Relaxed structures from a DFT study of interstitial He at the extrinsic stacking fault on (111) in GaAs (F-43m)

They can include metastable forms, forms that only their symmetry keeps from distorting, and reference structures, such as a clean host or a free molecule. Many lattices were held, and may come from another functional. Learned potentials proposed many of the starting structures, and made any amorphous part.

A periodic cell with the fault and a point defect at one site (84 As, 84 Ga and 1 He atoms), relaxed in r2SCAN:
169
Lattice="12.0318 -6.9465 0 0 13.8931 0 0 0 22.9622" pbc="T T T"
As 6.016 -3.471 2.434
As 10.027 -3.471 2.436
As 0 0.002 2.434
As 4.011 0.004 2.438
As 8.022 0.003 2.436
As 2.006 3.476 2.436
As 6.016 3.475 2.434
As 10.027 3.475 2.436
As 0.001 6.948 2.435
As 4.011 6.948 2.436
As 8.021 6.948 2.438
As 2.006 10.422 2.435
Ga 8.021 -4.629 3.253
Ga 2.005 -1.155 3.253
Ga 6.017 -1.156 3.252
Ga 10.027 -1.156 3.253
Ga 0.001 2.317 3.253
Ga 4.011 2.319 3.255
Ga 8.021 2.318 3.254
Ga 2.006 5.791 3.255
Ga 6.016 5.79 3.255
Ga 10.028 5.791 3.253
Ga 0.001 9.264 3.252
Ga 4.012 9.264 3.254
As 8.02 -4.63 5.708
As 2.004 -1.156 5.708
As 6.016 -1.157 5.708
As 10.026 -1.158 5.708
As -0.001 2.316 5.709
As 4.011 2.318 5.711
As 8.02 2.317 5.71
As 2.005 5.789 5.71
As 6.015 5.789 5.711
As 10.026 5.789 5.708
As 0 9.263 5.707
As 4.01 9.264 5.71
Ga 10.025 -5.789 6.531
Ga 4.01 -2.312 6.531
Ga 8.021 -2.315 6.533
Ga 2.005 1.159 6.534
Ga 6.015 1.158 6.534
Ga 10.027 1.158 6.53
Ga 0 4.632 6.534
Ga 4.01 4.633 6.538
Ga 8.021 4.633 6.534
Ga 2.005 8.105 6.533
Ga 6.016 8.105 6.534
Ga 0 11.578 6.532
As 4.008 -2.309 8.999
As 8.019 -2.315 9.002
As 2.004 1.16 9.003
As 6.014 1.159 9.003
As 10.029 1.155 8.999
As 0 4.632 9.003
As 4.009 4.632 9.008
As 8.018 4.631 9.003
As 12.03 4.632 9.002
As 2.004 8.104 9.003
As 6.014 8.104 9.003
As 10.021 8.102 9
Ga 12.025 -4.632 9.814
Ga 2.001 -1.155 9.824
Ga 6.015 -1.156 9.823
Ga 10.025 -1.16 9.823
Ga 4.008 2.316 9.831
Ga 8.024 2.313 9.814
Ga 2.003 5.789 9.83
Ga 6.014 5.79 9.83
Ga 10.024 5.787 9.824
Ga -0.001 9.263 9.823
Ga 4.008 9.268 9.814
Ga 8.017 9.263 9.824
As 12.009 -4.642 12.266
As 2.002 -1.153 12.278
As 6.017 -1.154 12.277
As 10.028 -1.16 12.277
As 4.011 2.317 12.283
As 8.042 2.304 12.266
As 2.006 5.789 12.283
As 6.014 5.789 12.283
As 10.023 5.787 12.277
As 0.003 9.262 12.276
As 4.01 9.288 12.266
As 8.015 9.262 12.278
Ga 6.017 -3.466 13.104
Ga 10.017 -3.474 13.103
Ga 4.009 0.002 13.102
Ga 8.024 -0.005 13.102
Ga 1.969 3.453 13.094
Ga 6.05 3.454 13.095
Ga 10.033 3.473 13.103
Ga 0 6.946 13.099
Ga 8.018 6.946 13.102
Ga 12.026 6.942 13.104
Ga 4.01 6.989 13.094
Ga 2.001 10.427 13.103
He 4.01 4.632 14.212
As 6.016 -3.467 15.574
As 10.021 -3.475 15.573
As 4.011 0 15.572
As 8.026 -0.002 15.572
As 1.975 3.457 15.579
As 6.045 3.457 15.579
As 10.031 3.472 15.573
As -0.001 6.947 15.569
As 8.021 6.948 15.572
As 12.027 6.945 15.574
As 4.01 6.982 15.578
As 2.004 10.426 15.573
Ga 12.015 -4.64 16.407
Ga 2.004 -1.153 16.394
Ga 6.018 -1.153 16.393
Ga 10.029 -1.16 16.393
Ga 4.01 2.318 16.387
Ga 8.038 2.307 16.406
Ga 2.006 5.79 16.385
Ga 6.015 5.789 16.385
Ga 10.025 5.787 16.394
Ga 0.004 9.262 16.393
Ga 4.01 9.282 16.407
Ga 8.017 9.263 16.394
As 8.02 -4.629 18.85
As 2.005 -1.155 18.849
As 6.017 -1.155 18.849
As 10.028 -1.157 18.849
As 4.011 2.318 18.844
As 2.006 5.79 18.843
As 6.015 5.79 18.843
As 10.026 5.789 18.849
As 0.001 9.263 18.848
As 12.027 -4.633 18.859
As 8.025 2.315 18.857
As 4.011 9.269 18.858
Ga 4.011 -2.309 19.672
Ga 8.022 -2.313 19.668
Ga 2.007 1.161 19.668
Ga 6.015 1.159 19.667
Ga 10.03 1.158 19.67
Ga 0.002 4.633 19.667
Ga 4.011 4.634 19.665
Ga 8.02 4.634 19.667
Ga 2.006 8.105 19.667
Ga 6.016 8.105 19.667
Ga 10.022 8.104 19.672
Ga 0.001 11.579 19.667
As 10.024 -5.788 22.127
As 4.011 -2.31 22.126
As 8.022 -2.313 22.124
As 2.006 1.161 22.124
As 6.016 1.161 22.123
As 10.028 1.16 22.125
As 0.001 4.634 22.124
As 4.011 4.634 22.121
As 8.021 4.634 22.123
As 2.006 8.106 22.123
As 6.016 8.106 22.124
As 0 11.58 22.123
Ga 6.016 -3.47 22.94
Ga 10.027 -3.471 22.942
Ga 0.001 0.002 22.94
Ga 4.011 0.005 22.945
Ga 8.022 0.003 22.942
Ga 2.007 3.477 22.942
Ga 6.016 3.476 22.939
Ga 10.027 3.476 22.942
Ga 0.001 6.949 22.941
Ga 4.011 6.949 22.943
Ga 8.02 6.948 22.945
Ga 2.006 10.422 22.942

A periodic cell with the fault and a point defect at one site (84 As, 84 Ga and 1 He atoms), relaxed in r2SCAN:
169
Lattice="12.0318 -6.9465 0 0 13.8931 0 0 0 22.9622" pbc="T T T"
Ga 6.017 3.474 0.029
As 6.015 -3.473 2.434
As 10.026 -3.474 2.437
As 0 0 2.433
As 4.009 -0.001 2.438
As 8.022 -0.002 2.437
As 2.003 3.473 2.438
As 10.028 3.473 2.437
As 0 6.946 2.434
As 4.01 6.948 2.438
As 8.022 6.949 2.438
As 2.005 10.419 2.437
As 6.017 3.474 2.469
Ga 8.02 -4.629 3.255
Ga 2.004 -1.158 3.255
Ga 6.016 -1.159 3.254
Ga 10.028 -1.159 3.255
Ga -0.001 2.314 3.255
Ga 4.004 2.312 3.262
Ga 8.029 2.311 3.261
Ga 2.005 5.789 3.254
Ga 6.017 5.798 3.262
Ga 10.027 5.789 3.254
Ga 0.001 9.26 3.255
Ga 4.011 9.263 3.255
As 8.02 -4.63 5.711
As 2.005 -1.158 5.71
As 6.016 -1.158 5.709
As 10.027 -1.158 5.71
As 0 2.314 5.71
As 4.008 2.315 5.715
As 8.023 2.314 5.714
As 2.005 5.789 5.71
As 6.016 5.791 5.715
As 10.027 5.789 5.71
As -0.001 9.261 5.71
As 4.011 9.263 5.71
Ga 10.026 -5.788 6.534
Ga 4.011 -2.315 6.534
Ga 8.022 -2.315 6.534
Ga 2.004 1.157 6.537
Ga 6.016 1.157 6.535
Ga 10.028 1.157 6.537
Ga 0.001 4.63 6.534
Ga 4.01 4.632 6.535
Ga 8.022 4.632 6.535
Ga 2.005 8.105 6.534
Ga 6.016 8.106 6.537
Ga 0 11.577 6.534
As 10.026 -5.79 9.003
As 4.01 -2.315 9.003
As 8.021 -2.316 9.003
As 2.004 1.157 9.005
As 6.015 1.158 9.004
As 10.027 1.157 9.005
As 0 4.631 9.003
As 4.011 4.631 9.004
As 8.021 4.631 9.004
As 2.005 8.103 9.003
As 6.015 8.105 9.006
As -0.001 11.577 9.003
Ga 8.021 -4.631 9.823
Ga 12.03 -4.631 9.823
Ga 6.015 -1.158 9.823
Ga 10.026 -1.159 9.823
Ga 4.01 2.315 9.824
Ga 8.02 2.315 9.824
Ga 2.005 5.788 9.824
Ga 6.016 5.789 9.824
Ga 10.026 5.788 9.823
Ga 0 9.262 9.823
Ga 4.009 9.262 9.823
Ga 2.005 12.734 9.823
As 8.022 -4.631 12.276
As 2.006 -1.159 12.275
As 6.017 -1.159 12.276
As 10.027 -1.159 12.276
As 0 2.316 12.276
As 4.012 2.315 12.277
As 8.022 2.315 12.277
As 2.005 5.789 12.276
As 6.017 5.787 12.277
As 10.028 5.789 12.276
As 0.002 9.262 12.275
As 4.011 9.262 12.276
Ga 10.026 -3.474 13.101
Ga 0.002 0 13.098
Ga 4.011 -0.002 13.098
Ga 8.022 -0.002 13.099
Ga 2.005 3.472 13.099
Ga 6.017 3.472 13.105
Ga 10.028 3.473 13.099
Ga -0.001 6.947 13.098
Ga 4.011 6.946 13.099
Ga 8.022 6.946 13.099
Ga 2.006 10.419 13.101
Ga 6.016 10.418 13.098
As 10.028 -3.474 15.571
As 0.005 0.002 15.566
As 4.012 -0.002 15.567
As 8.022 -0.002 15.568
As 12.029 0.002 15.566
As 2.006 3.474 15.568
As 6.018 3.473 15.574
As 10.029 3.473 15.568
As 4.012 6.946 15.568
As 8.023 6.947 15.568
As 2.007 10.419 15.57
As 6.017 10.415 15.567
Ga 8.024 -4.632 16.39
Ga 2.008 -1.158 16.39
Ga 6.017 -1.162 16.382
Ga 10.027 -1.158 16.391
Ga 0.002 2.316 16.391
Ga 4.01 2.314 16.39
Ga 8.026 2.313 16.391
Ga 2.003 5.791 16.381
Ga 6.018 5.791 16.39
Ga 10.032 5.791 16.381
Ga 0.002 9.263 16.391
Ga 4.012 9.261 16.391
As 2.01 -1.158 18.846
As 6.016 -1.186 18.837
As 10.024 -1.158 18.846
As 0.003 2.318 18.847
As 4.005 2.312 18.841
As 8.029 2.312 18.841
As 1.982 5.803 18.836
As 6.017 5.795 18.841
As 10.052 5.804 18.836
As -0.001 9.265 18.846
As 4.01 9.258 18.846
As 8.023 9.259 18.846
Ga 3.974 4.652 19.65
Ga 10.031 -5.78 19.667
Ga 8.026 -2.323 19.667
Ga 12.024 -2.316 19.667
Ga 6.017 1.116 19.65
Ga 2.007 1.158 19.665
Ga 10.027 1.158 19.665
Ga 8.061 4.653 19.65
Ga 2.003 8.112 19.668
Ga 6.017 8.104 19.664
Ga 0.01 11.577 19.667
Ga 4.007 11.57 19.667
He 6.017 3.472 20.487
As 10.029 -5.787 22.122
As 8.021 -2.319 22.123
As 12.03 -2.315 22.123
As 2.009 1.159 22.122
As 6.016 1.151 22.129
As 10.024 1.159 22.122
As 4.005 4.634 22.128
As 8.028 4.635 22.128
As 2.004 8.105 22.123
As 6.016 8.101 22.122
As 0.002 11.578 22.123
As 4.01 11.575 22.123
Ga 10.027 -3.473 22.943
Ga 0.003 0.002 22.938
Ga 4.013 -0.003 22.944
Ga 8.02 -0.003 22.943
Ga 12.029 0.001 22.938
Ga 2.005 3.477 22.944
Ga 10.028 3.477 22.944
Ga 4.008 6.946 22.944
Ga 8.025 6.947 22.944
Ga 2.005 10.42 22.943
Ga 6.015 10.416 22.938

A periodic cell with the fault and a point defect at one site (84 As, 84 Ga and 1 He atoms), relaxed in r2SCAN:
169
Lattice="12.0318 -6.9465 0 0 13.8931 0 0 0 22.9622" pbc="T T T"
As 6.015 -3.472 2.43
As 10.026 -3.472 2.436
As -0.001 0.002 2.434
As 4.009 0.002 2.436
As 8.02 0.002 2.434
As 2.004 3.475 2.438
As 6.015 3.475 2.433
As 10.026 3.475 2.431
As -0.001 6.948 2.434
As 4.009 6.948 2.436
As 8.021 6.949 2.434
As 2.004 10.421 2.434
Ga 8.019 -4.628 3.25
Ga 6.015 -1.158 3.25
Ga 8.021 2.318 3.249
Ga 12.03 2.317 3.249
Ga 6.017 5.791 3.25
Ga 10.027 5.79 3.249
Ga 2.004 -1.157 3.251
Ga 10.025 -1.155 3.251
Ga -0.001 2.317 3.255
Ga 4.011 2.318 3.255
Ga 2.004 5.791 3.255
Ga 4.011 9.265 3.25
As 8.018 -4.629 5.705
As 2.005 -1.159 5.705
As 6.016 -1.159 5.705
As 10.024 -1.156 5.705
As 0 2.315 5.71
As 4.01 2.317 5.71
As 8.023 2.317 5.704
As 12.029 2.317 5.704
As 2.003 5.789 5.71
As 6.017 5.79 5.704
As 10.026 5.787 5.704
As 4.012 9.265 5.705
Ga 4.01 -2.314 6.532
Ga 8.021 -2.315 6.532
Ga 12.027 -2.313 6.534
Ga 2.006 1.154 6.533
Ga 6.019 1.157 6.522
Ga 10.026 1.159 6.531
Ga 4.014 4.636 6.533
Ga 8.021 4.632 6.531
Ga 2.005 8.109 6.522
Ga 6.015 8.105 6.532
Ga 10.023 8.103 6.522
Ga 0 11.578 6.531
As 4.012 -2.312 9.002
As 8.023 -2.319 9.002
As 12.026 -2.312 8.999
As 6.042 1.142 8.991
As 2.004 1.151 8.998
As 10.029 1.158 9.002
As 4.016 4.633 8.998
As 8.018 4.629 9.001
As 12.029 4.635 9.001
As 2.004 8.135 8.991
As 6.011 8.104 9.002
As 10 8.089 8.991
Ga 11.991 -4.653 9.809
Ga 2.004 -1.158 9.823
Ga 6.019 -1.166 9.826
Ga 10.026 -1.158 9.823
Ga 4.049 2.291 9.809
Ga 8.029 2.317 9.825
Ga 12.026 2.323 9.825
Ga 2.006 5.835 9.808
Ga 6.014 5.788 9.822
Ga 10.022 5.781 9.825
Ga 4.014 9.27 9.825
Ga 8.011 9.262 9.826
He 2.006 3.474 10.647
As 12.025 -4.636 12.283
As 2.005 -1.154 12.279
As 6.018 -1.159 12.279
As 10.03 -1.159 12.278
As 4.018 2.312 12.284
As 8.023 2.314 12.278
As 2.004 5.797 12.282
As 6.012 5.787 12.278
As 10.023 5.788 12.278
As 0 9.265 12.278
As 4.01 9.265 12.278
As 8.018 9.261 12.278
Ga 6.015 -3.473 13.103
Ga 10.024 -3.477 13.103
Ga 4.014 0 13.104
Ga 8.025 -0.002 13.102
Ga 2.005 3.473 13.15
Ga 6.017 3.47 13.105
Ga 10.026 3.474 13.102
Ga 8.016 6.944 13.101
Ga 12.027 6.946 13.105
Ga 0.002 6.951 13.105
Ga 4.008 6.95 13.103
Ga 2.005 10.424 13.101
As 6.015 -3.473 15.573
As 10.025 -3.472 15.574
As 4.011 -0.002 15.575
As 8.022 0 15.573
As 2.006 3.473 15.603
As 6.017 3.474 15.575
As 10.026 3.474 15.572
As -0.001 6.947 15.574
As 4.012 6.949 15.574
As 8.02 6.947 15.572
As 2.004 10.42 15.572
As -0.001 13.892 15.574
Ga 8.02 -4.631 16.394
Ga 12.025 -4.634 16.4
Ga 2.005 -1.158 16.395
Ga 6.017 -1.158 16.394
Ga 10.027 -1.157 16.395
Ga 4.017 2.312 16.401
Ga 8.022 2.316 16.394
Ga 2.006 5.797 16.4
Ga 6.016 5.79 16.395
Ga 10.025 5.789 16.394
Ga 0 9.263 16.393
Ga 4.01 9.264 16.394
As 8.02 -4.631 18.849
As 2.004 -1.156 18.85
As 6.016 -1.157 18.849
As 10.026 -1.157 18.85
As 8.021 2.316 18.849
As 6.015 5.79 18.85
As 10.025 5.789 18.849
As 0 9.264 18.849
As 4.009 9.264 18.849
As 12.03 -4.632 18.854
As 4.013 2.315 18.854
As 2.005 5.792 18.854
Ga 10.024 -5.789 19.669
Ga 4.01 -2.313 19.668
Ga 8.022 -2.315 19.667
Ga 2.006 1.159 19.669
Ga 6.018 1.157 19.669
Ga 10.027 1.159 19.667
Ga -0.001 4.631 19.669
Ga 4.011 4.633 19.669
Ga 8.021 4.632 19.667
Ga 2.005 8.108 19.669
Ga 6.014 8.105 19.667
Ga -0.001 11.579 19.667
As 10.025 -5.788 22.124
As 4.009 -2.313 22.123
As 8.021 -2.314 22.123
As 2.005 1.159 22.124
As 6.016 1.158 22.124
As 10.026 1.159 22.122
As -0.001 4.632 22.125
As 4.009 4.633 22.125
As 8.02 4.632 22.122
As 2.005 8.106 22.124
As 6.014 8.105 22.123
As -0.001 11.58 22.122
Ga 6.015 -3.472 22.937
Ga 10.026 -3.472 22.943
Ga 0 0.002 22.94
Ga 4.01 0.002 22.943
Ga 8.021 0.001 22.941
Ga 2.005 3.475 22.944
Ga 6.015 3.474 22.939
Ga 10.026 3.475 22.939
Ga -0.001 6.948 22.94
Ga 4.01 6.948 22.943
Ga 8.02 6.948 22.941
Ga 2.005 10.422 22.941

A periodic cell with the fault and a point defect at one site (84 As, 84 Ga and 1 He atoms), relaxed in r2SCAN:
169
Lattice="12.0318 -6.9465 0 0 13.8931 0 0 0 22.9622" pbc="T T T"
As 6.014 -3.473 2.433
As 10.022 -3.471 2.432
As -0.001 0.001 2.432
As 4.009 0.001 2.434
As 8.019 0.001 2.436
As 12.03 0.001 2.433
As 2.004 3.474 2.434
As 6.017 3.475 2.43
As 10.026 3.474 2.434
As 4.009 6.946 2.435
As 8.02 6.947 2.435
As 2.004 10.417 2.431
Ga 12.027 -4.629 3.246
Ga 4.013 2.318 3.247
Ga 2.004 12.732 3.246
Ga 8.019 -4.63 3.252
Ga 6.015 -1.158 3.252
Ga 10.025 -1.156 3.252
Ga 8.02 2.317 3.252
Ga 2.003 5.79 3.252
Ga 6.015 5.789 3.252
Ga 10.027 5.79 3.251
Ga -0.001 9.262 3.252
Ga 4.01 9.262 3.252
As 8.02 -4.629 5.708
As 12.025 -4.628 5.699
As 6.016 -1.157 5.708
As 10.027 -1.156 5.707
As 4.015 2.319 5.7
As 8.021 2.317 5.707
As 2.005 5.791 5.708
As 6.016 5.789 5.708
As 10.026 5.79 5.707
As 0 9.262 5.708
As 4.011 9.263 5.707
As 2.005 12.729 5.699
Ga 10.025 -5.788 6.532
Ga 4.012 -2.315 6.531
Ga 8.022 -2.314 6.533
Ga 2.004 1.158 6.496
Ga 6.017 1.159 6.532
Ga 10.026 1.159 6.532
Ga 0 4.633 6.532
Ga 4.01 4.633 6.531
Ga 8.022 4.632 6.532
Ga 2.006 8.106 6.533
Ga 6.016 8.105 6.533
Ga -0.001 11.578 6.532
As 2.005 1.157 8.948
As 10.022 -5.787 9.001
As 8.019 -2.314 9.003
As 12.029 -2.313 9.001
As 6.02 1.159 9.001
As 10.027 1.158 9.002
As 4.013 4.634 9.001
As 8.022 4.632 9.002
As 12.03 4.627 9.001
As 2.005 8.102 9.003
As 6.016 8.105 9.003
As 4.011 11.574 9.001
Ga 8.019 -4.628 9.824
Ga 12.026 -4.628 9.819
Ga 6.014 -1.157 9.824
Ga 10.024 -1.156 9.823
Ga 4.016 2.319 9.818
Ga 8.023 2.317 9.823
Ga 2.005 5.786 9.824
Ga 6.018 5.79 9.824
Ga 10.027 5.79 9.823
Ga 0 9.259 9.824
Ga 4.01 9.259 9.823
Ga 2.005 12.728 9.819
He 2.007 1.156 11.458
As 11.988 -4.606 12.293
As 6.017 -1.161 12.278
As 10.02 -1.151 12.278
As 4.054 2.34 12.293
As 8.031 2.318 12.277
As 12.03 2.306 12.278
As 2.005 5.792 12.279
As 6.022 5.795 12.278
As 10.025 5.787 12.277
As 4.013 9.253 12.278
As 8.011 9.263 12.278
As 2.004 12.685 12.295
Ga 9.996 -3.457 13.114
Ga 4.014 -0.003 13.104
Ga 8.018 0.005 13.103
Ga 12.028 -0.005 13.105
Ga 2.005 3.479 13.105
Ga 6.045 3.49 13.113
Ga 10.032 3.473 13.104
Ga 4.014 6.942 13.105
Ga 12.027 6.945 13.106
Ga 8.023 6.951 13.103
Ga 2.005 10.386 13.115
Ga 6.009 10.418 13.105
As 10.02 -3.47 15.58
As 4.011 -0.001 15.574
As 8.02 0.001 15.573
As 2.004 3.473 15.574
As 6.02 3.476 15.58
As 10.028 3.473 15.574
As -0.001 6.944 15.574
As 4.011 6.944 15.575
As 8.022 6.948 15.573
As 12.03 6.946 15.574
As 2.005 10.413 15.582
As 6.013 10.419 15.575
Ga 12.03 -4.63 16.392
Ga 6.016 -1.158 16.395
Ga 10.024 -1.155 16.398
Ga 4.011 2.316 16.392
Ga 8.024 2.316 16.397
Ga 12.031 2.312 16.398
Ga 2.005 5.787 16.396
Ga 6.018 5.79 16.398
Ga 10.027 5.789 16.395
Ga 4.012 9.258 16.399
Ga 8.018 9.262 16.398
Ga 2.004 12.734 16.392
As 12.03 -4.63 18.848
As 2.004 -1.158 18.847
As 6.015 -1.158 18.849
As 4.01 2.316 18.848
As 10.025 5.79 18.85
As 8.019 -4.631 18.852
As 10.025 -1.156 18.852
As 8.02 2.316 18.851
As 12.03 2.315 18.852
As 2.004 5.789 18.85
As 6.015 5.79 18.852
As 4.01 9.261 18.853
Ga 10.026 -5.788 19.668
Ga 4.01 -2.315 19.667
Ga 8.02 -2.315 19.668
Ga 2.005 1.158 19.665
Ga 6.015 1.158 19.667
Ga 10.025 1.158 19.67
Ga -0.001 4.631 19.668
Ga 4.009 4.631 19.668
Ga 8.021 4.632 19.667
Ga 2.005 8.104 19.668
Ga 6.015 8.105 19.671
Ga -0.001 11.578 19.667
As 10.024 -5.788 22.123
As 4.008 -2.315 22.122
As 8.019 -2.315 22.123
As 12.03 -2.316 22.123
As 2.004 1.159 22.121
As 6.014 1.158 22.122
As 10.024 1.158 22.125
As 4.009 4.631 22.123
As 8.02 4.632 22.122
As 12.03 4.632 22.122
As 2.003 8.104 22.123
As 6.014 8.104 22.125
Ga 6.014 -3.472 22.939
Ga 10.024 -3.472 22.94
Ga -0.001 0.001 22.938
Ga 4.009 0.001 22.941
Ga 8.019 0.001 22.943
Ga 12.03 0 22.939
Ga 2.004 3.474 22.942
Ga 6.015 3.474 22.937
Ga 10.025 3.474 22.942
Ga 4.009 6.947 22.942
Ga 8.02 6.947 22.942
Ga 2.004 10.419 22.939

A periodic cell with the fault and a point defect at one site (84 As, 84 Ga and 1 He atoms), relaxed in r2SCAN:
169
Lattice="12.0318 -6.9465 0 0 13.8931 0 0 0 22.9622" pbc="T T T"
He 4.01 2.314 0.799
As 10.024 -3.471 2.435
As 0.002 0.001 2.434
As 4.009 -0.009 2.44
As 8.017 0.002 2.436
As 12.029 0.001 2.435
As 1.997 3.476 2.44
As 6.022 3.477 2.441
As 10.028 3.474 2.437
As 4.01 6.943 2.435
As 8.023 6.948 2.437
As 2.006 10.417 2.437
As 6.015 10.417 2.434
Ga 8.021 -4.63 3.253
Ga 12.029 -4.629 3.256
Ga 6.012 -1.161 3.254
Ga 10.023 -1.155 3.253
Ga 4.01 2.315 3.3
Ga 8.021 2.319 3.256
Ga 2.001 5.788 3.255
Ga 6.019 5.788 3.255
Ga 10.03 5.791 3.252
Ga 0 9.261 3.254
Ga 4.011 9.257 3.253
Ga 2.006 12.732 3.256
As 8.02 -4.631 5.709
As 12.029 -4.632 5.712
As 6.015 -1.16 5.71
As 10.026 -1.157 5.709
As 4.009 2.316 5.741
As 8.021 2.315 5.712
As 12.03 2.316 5.71
As 2.003 5.791 5.711
As 6.015 5.79 5.711
As 10.025 5.789 5.709
As 4.009 9.262 5.709
As 2.002 12.735 5.712
Ga 4.009 -2.315 6.534
Ga 8.022 -2.315 6.534
Ga 1.998 1.155 6.542
Ga 6.021 1.153 6.541
Ga 10.026 1.158 6.535
Ga -0.001 4.631 6.535
Ga 4.009 4.64 6.541
Ga 8.021 4.632 6.535
Ga 12.03 4.631 6.535
Ga 2.004 8.106 6.535
Ga 6.015 8.106 6.534
Ga 10.024 8.104 6.535
As 10.025 -5.789 9.005
As 4.009 -2.315 9.004
As 8.02 -2.315 9.004
As 12.03 -2.314 9.004
As 2.003 1.158 9.01
As 6.017 1.157 9.009
As 10.026 1.159 9.005
As 4.009 4.634 9.009
As 8.02 4.633 9.004
As 12.029 4.632 9.005
As 2.003 8.106 9.004
As 6.014 8.106 9.003
Ga 8.02 -4.631 9.824
Ga 12.028 -4.629 9.826
Ga 6.015 -1.159 9.825
Ga 10.024 -1.157 9.824
Ga 4.01 2.317 9.825
Ga 8.021 2.318 9.825
Ga 12.03 2.317 9.825
Ga 2.002 5.791 9.826
Ga 6.015 5.791 9.825
Ga 10.024 5.789 9.825
Ga 4.009 9.263 9.824
Ga 2.003 12.734 9.826
As 8.02 -4.629 12.277
As 12.031 -4.629 12.279
As 2.005 -1.157 12.278
As 6.015 -1.156 12.278
As 10.026 -1.156 12.277
As 4.011 2.317 12.278
As 8.021 2.318 12.278
As 12.031 2.317 12.278
As 2.004 5.79 12.278
As 6.016 5.791 12.278
As 10.026 5.791 12.278
As 4.01 9.263 12.277
Ga 6.015 -3.472 13.1
Ga 10.024 -3.472 13.103
Ga 0 0.002 13.1
Ga 4.009 0.002 13.103
Ga 8.02 0.002 13.1
Ga 12.03 0.001 13.101
Ga 2.005 3.474 13.102
Ga 6.016 3.475 13.101
Ga 10.026 3.475 13.103
Ga 4.009 6.947 13.1
Ga 8.02 6.948 13.102
Ga 2.004 10.42 13.101
As 6.016 -3.473 15.569
As 10.027 -3.472 15.571
As 0.001 0.001 15.569
As 4.011 0.002 15.572
As 8.021 0.002 15.569
As 2.006 3.474 15.572
As 6.016 3.474 15.571
As 10.028 3.475 15.571
As 0 6.948 15.571
As 4.011 6.946 15.569
As 8.022 6.949 15.571
As 2.006 10.42 15.57
Ga 8.022 -4.629 16.391
Ga 2.006 -1.157 16.39
Ga 6.017 -1.157 16.389
Ga 10.026 -1.155 16.389
Ga 0.001 2.317 16.39
Ga 4.012 2.317 16.396
Ga 8.022 2.318 16.39
Ga 2.006 5.79 16.39
Ga 6.017 5.79 16.39
Ga 10.029 5.791 16.39
Ga 0.001 9.263 16.391
Ga 4.013 9.261 16.389
As 8.022 -4.63 18.847
As 2.007 -1.159 18.844
As 6.018 -1.16 18.843
As 10.024 -1.155 18.843
As 0 2.316 18.844
As 8.023 2.316 18.845
As 2.006 5.79 18.844
As 6.018 5.789 18.844
As 10.034 5.792 18.843
As 0.001 9.262 18.846
As 4.012 9.257 18.843
As 4.012 2.314 18.851
Ga 10.028 -5.786 19.665
Ga 8.022 -2.315 19.665
Ga 12.03 -2.313 19.653
Ga 2.004 1.156 19.665
Ga 6.02 1.155 19.665
Ga 10.028 1.16 19.665
Ga 4.013 4.633 19.666
Ga 8.028 4.635 19.654
Ga 2.006 8.104 19.665
Ga 6.019 8.103 19.665
Ga 0.003 11.576 19.665
Ga 4.012 11.573 19.654
As 10.027 -5.787 22.122
As 8.018 -2.315 22.122
As 12.006 -2.302 22.109
As 1.999 1.155 22.117
As 6.021 1.152 22.117
As 10.025 1.161 22.122
As 4.01 4.638 22.118
As 8.046 4.645 22.109
As 2.004 8.1 22.121
As 6.017 8.102 22.122
As 4.008 11.548 22.11
As 0.003 11.577 22.122
Ga 10.018 -3.475 22.943
Ga 0 -0.001 22.938
Ga 4.01 -0.045 22.926
Ga 8.022 0 22.941
Ga 12.029 0.006 22.941
Ga 1.965 3.496 22.925
Ga 6.056 3.495 22.924
Ga 10.035 3.473 22.944
Ga 4.011 6.946 22.941
Ga 8.024 6.954 22.944
Ga 2 10.411 22.945
Ga 6.02 10.414 22.94
